Relaxed structures: Pm-3m TmAu(100) on I41/amd YSi2(001)

5 cells of TmAu(100) on 4 of YSi2(001), with [02-1] along [010]; the film is strained by +0.7% and +0.7% in the plane and −0.8% along its normal. The learned potential PET-MAD placed the film on the substrate, for up to three pairs of terminations. DFT then relaxed up to 6 Å on each side of the interface, with the rest of the substrate held and the rest of the film rigid, and the same atoms of each slab alone.

The interface (20 Au, 32 Si, 20 Tm and 16 Y atoms), relaxed in r2SCAN+rVV10:
88
Lattice="7.9054 0 0 0 7.9054 0 0 0 40.32" pbc="T T F"
Si 1.979 3.947 6.502
Si 5.932 3.947 6.502
Si 1.979 7.9 6.502
Si 5.932 7.9 6.502
Y 0.004 1.974 7.598
Y 3.957 1.974 7.598
Y 0.004 5.926 7.598
Y 3.957 5.926 7.598
Si 1.98 3.949 8.79
Si 5.932 3.949 8.79
Si 1.98 7.902 8.79
Si 5.932 7.902 8.79
Si 1.98 1.973 10.039
Si 5.933 1.973 10.039
Si 1.98 5.926 10.039
Si 5.933 5.926 10.039
Y 0 3.951 11.231
Y 3.953 3.951 11.231
Y 0 7.904 11.231
Y 3.953 7.904 11.231
Si 1.976 1.976 12.348
Si 5.929 1.976 12.348
Si 1.976 5.929 12.348
Si 5.929 5.929 12.348
Si 0 1.976 13.6
Si 3.953 1.976 13.6
Si 0 5.929 13.6
Si 3.953 5.929 13.6
Y 5.912 0.003 14.803
Y 1.976 3.955 14.806
Y 5.913 3.962 14.813
Y 1.979 7.898 14.791
Si 3.896 1.952 15.97
Si 0.022 2.059 16.022
Si 7.894 5.828 16.024
Si 3.946 5.943 15.968
Si 0.04 0.012 17.191
Si 3.933 3.954 17.26
Si 3.902 7.886 17.329
Si 7.886 3.911 17.658
Y 5.822 1.911 18.122
Y 2.002 5.936 18.19
Y 5.912 5.994 18.226
Y 2.031 1.98 18.374
Si 7.662 0.325 19.568
Si 4.401 3.937 19.609
Si 3.727 7.799 19.805
Si 0.207 5.999 20.389
Tm 7.321 3.375 21.036
Tm 2.805 5.185 21.52
Tm 5.826 7.012 21.586
Tm 1.453 0.334 21.682
Tm 4.193 2.093 21.661
Au 1.65 2.918 22.991
Au 0.269 5.728 23.068
Au 6.742 1.361 23.222
Au 5.229 4.471 23.242
Au 3.617 7.488 23.517
Tm 1.182 0.468 25.02
Tm 4.353 2.027 25.032
Tm 7.494 3.602 24.975
Tm 2.723 5.126 24.963
Tm 5.995 6.756 25.026
Au 6.723 1.225 26.785
Au 1.98 2.807 26.785
Au 5.142 4.388 26.785
Au 0.399 5.969 26.785
Au 3.561 7.55 26.785
Tm 1.189 0.435 28.526
Tm 4.351 2.016 28.526
Tm 7.514 3.597 28.526
Tm 2.77 5.178 28.526
Tm 5.933 6.759 28.526
Au 6.721 1.228 30.304
Au 1.978 2.81 30.304
Au 5.14 4.391 30.304
Au 0.397 5.972 30.304
Au 3.559 7.553 30.304
Tm 1.183 0.43 32.151
Tm 4.345 2.011 32.151
Tm 7.507 3.592 32.151
Tm 2.764 5.173 32.151
Tm 5.926 6.754 32.151
Au 6.714 1.223 33.735
Au 1.971 2.804 33.735
Au 5.133 4.385 33.735
Au 0.39 5.966 33.735
Au 3.552 7.547 33.735

The strained slab of Pm-3m TmAu(100) alone (20 Au and 20 Tm atoms), relaxed in r2SCAN+rVV10:
40
Lattice="7.9054 0 0 0 7.9054 0 0 0 25.6" pbc="T T F"
Tm 1.158 0.447 6.876
Tm 4.32 2.028 6.876
Tm 7.482 3.609 6.876
Tm 2.739 5.191 6.876
Tm 5.901 6.772 6.876
Au 6.691 1.238 8.357
Au 1.948 2.819 8.357
Au 5.11 4.4 8.357
Au 0.367 5.981 8.357
Au 3.529 7.562 8.357
Tm 1.158 0.446 10.275
Tm 4.321 2.027 10.275
Tm 7.483 3.609 10.275
Tm 2.739 5.19 10.275
Tm 5.902 6.771 10.275
Au 6.692 1.236 11.999
Au 1.949 2.818 11.999
Au 5.111 4.399 11.999
Au 0.368 5.98 11.999
Au 3.53 7.561 11.999
Tm 1.158 0.446 13.74
Tm 4.32 2.027 13.74
Tm 7.482 3.608 13.74
Tm 2.739 5.189 13.74
Tm 5.901 6.77 13.74
Au 6.69 1.24 15.519
Au 1.947 2.821 15.519
Au 5.109 4.402 15.519
Au 0.366 5.983 15.519
Au 3.528 7.564 15.519
Tm 1.151 0.441 17.366
Tm 4.314 2.022 17.366
Tm 7.476 3.603 17.366
Tm 2.733 5.184 17.366
Tm 5.895 6.765 17.366
Au 6.683 1.234 18.95
Au 1.94 2.815 18.95
Au 5.102 4.396 18.95
Au 0.359 5.977 18.95
Au 3.521 7.558 18.95

The interface (20 Au, 32 Si, 20 Tm and 16 Y atoms), relaxed in r2SCAN+rVV10:
88
Lattice="7.9054 0 0 0 7.9054 0 0 0 40.32" pbc="T T F"
Si 1.979 3.947 6.758
Si 5.932 3.947 6.758
Si 1.979 7.9 6.758
Si 5.932 7.9 6.758
Y 0.004 1.974 7.854
Y 3.957 1.974 7.854
Y 0.004 5.926 7.854
Y 3.957 5.926 7.854
Si 1.98 3.949 9.045
Si 5.932 3.949 9.045
Si 1.98 7.902 9.045
Si 5.932 7.902 9.045
Si 1.98 1.973 10.294
Si 5.933 1.973 10.294
Si 1.98 5.926 10.294
Si 5.933 5.926 10.294
Y 0 3.951 11.486
Y 3.953 3.951 11.486
Y 0 7.904 11.486
Y 3.953 7.904 11.486
Si 1.976 1.976 12.603
Si 5.929 1.976 12.603
Si 1.976 5.929 12.603
Si 5.929 5.929 12.603
Si 0 1.976 13.855
Si 3.953 1.976 13.855
Si 0 5.929 13.855
Si 3.953 5.929 13.855
Y 2.001 0.006 14.96
Y 5.904 0.01 14.957
Y 5.933 3.939 14.997
Y 1.976 3.951 14.986
Si 3.949 2.038 16.19
Si 3.985 5.911 16.183
Si 7.885 1.71 16.337
Si -0.001 6.179 16.274
Si 7.895 3.954 17.333
Si 3.953 0.024 17.425
Si 3.964 3.971 17.533
Si 7.85 0.032 18.386
Y 1.991 2.085 18.438
Y 2.017 5.916 18.369
Y 5.931 5.879 18.433
Y 5.857 2.031 18.543
Si 0.08 4.016 19.704
Si 3.88 0.047 19.808
Si 3.983 4.068 19.935
Si 6.733 0.044 20.522
Au 1.332 7.903 20.558
Au 3.408 1.997 21.278
Au 6.178 3.417 21.305
Au 1.891 4.863 21.295
Au 4.787 6.176 21.278
Tm 0.765 2.368 22.459
Tm 7.367 5.846 22.54
Tm 5.58 0.966 22.895
Tm 2.591 7.252 22.939
Tm 4.037 4.103 23.113
Au 6.626 3.417 24.446
Au 1.498 4.763 24.465
Au 0.109 0.171 24.616
Au 3.141 1.722 24.643
Au 4.989 6.504 24.634
Tm 5.641 0.946 26.326
Tm 0.897 2.527 26.326
Tm 4.059 4.108 26.326
Tm 7.222 5.689 26.326
Tm 2.478 7.27 26.326
Au 0.107 0.155 28.067
Au 3.269 1.736 28.067
Au 6.431 3.317 28.067
Au 1.688 4.899 28.067
Au 4.85 6.48 28.067
Tm 5.64 0.946 29.873
Tm 0.897 2.527 29.873
Tm 4.059 4.108 29.873
Tm 7.221 5.689 29.873
Tm 2.478 7.27 29.873
Au 0.102 0.157 31.786
Au 3.264 1.738 31.786
Au 6.426 3.319 31.786
Au 1.683 4.9 31.786
Au 4.845 6.481 31.786
Tm 5.638 0.947 33.414
Tm 0.895 2.528 33.414
Tm 4.057 4.109 33.414
Tm 7.219 5.69 33.414
Tm 2.476 7.271 33.414

The strained slab of Pm-3m TmAu(100) alone (20 Au and 20 Tm atoms), relaxed in r2SCAN+rVV10:
40
Lattice="7.9054 0 0 0 7.9054 0 0 0 25.6" pbc="T T F"
Au 0.116 0.157 6.808
Au 3.278 1.738 6.808
Au 6.44 3.319 6.808
Au 1.697 4.9 6.808
Au 4.859 6.481 6.808
Tm 5.65 0.947 8.278
Tm 0.907 2.529 8.278
Tm 4.069 4.11 8.278
Tm 7.231 5.691 8.278
Tm 2.488 7.272 8.278
Au 0.118 0.159 10.2
Au 3.281 1.74 10.2
Au 6.443 3.321 10.2
Au 1.7 4.902 10.2
Au 4.862 6.483 10.2
Tm 5.653 0.949 11.86
Tm 0.91 2.53 11.86
Tm 4.072 4.111 11.86
Tm 7.234 5.692 11.86
Tm 2.491 7.273 11.86
Au 0.119 0.159 13.601
Au 3.282 1.74 13.601
Au 6.444 3.321 13.601
Au 1.7 4.902 13.601
Au 4.863 6.483 13.601
Tm 5.653 0.949 15.406
Tm 0.909 2.53 15.406
Tm 4.072 4.111 15.406
Tm 7.234 5.692 15.406
Tm 2.491 7.273 15.406
Au 0.115 0.16 17.32
Au 3.277 1.741 17.32
Au 6.439 3.322 17.32
Au 1.696 4.903 17.32
Au 4.858 6.484 17.32
Tm 5.65 0.95 18.948
Tm 0.907 2.531 18.948
Tm 4.069 4.112 18.948
Tm 7.232 5.693 18.948
Tm 2.488 7.274 18.948
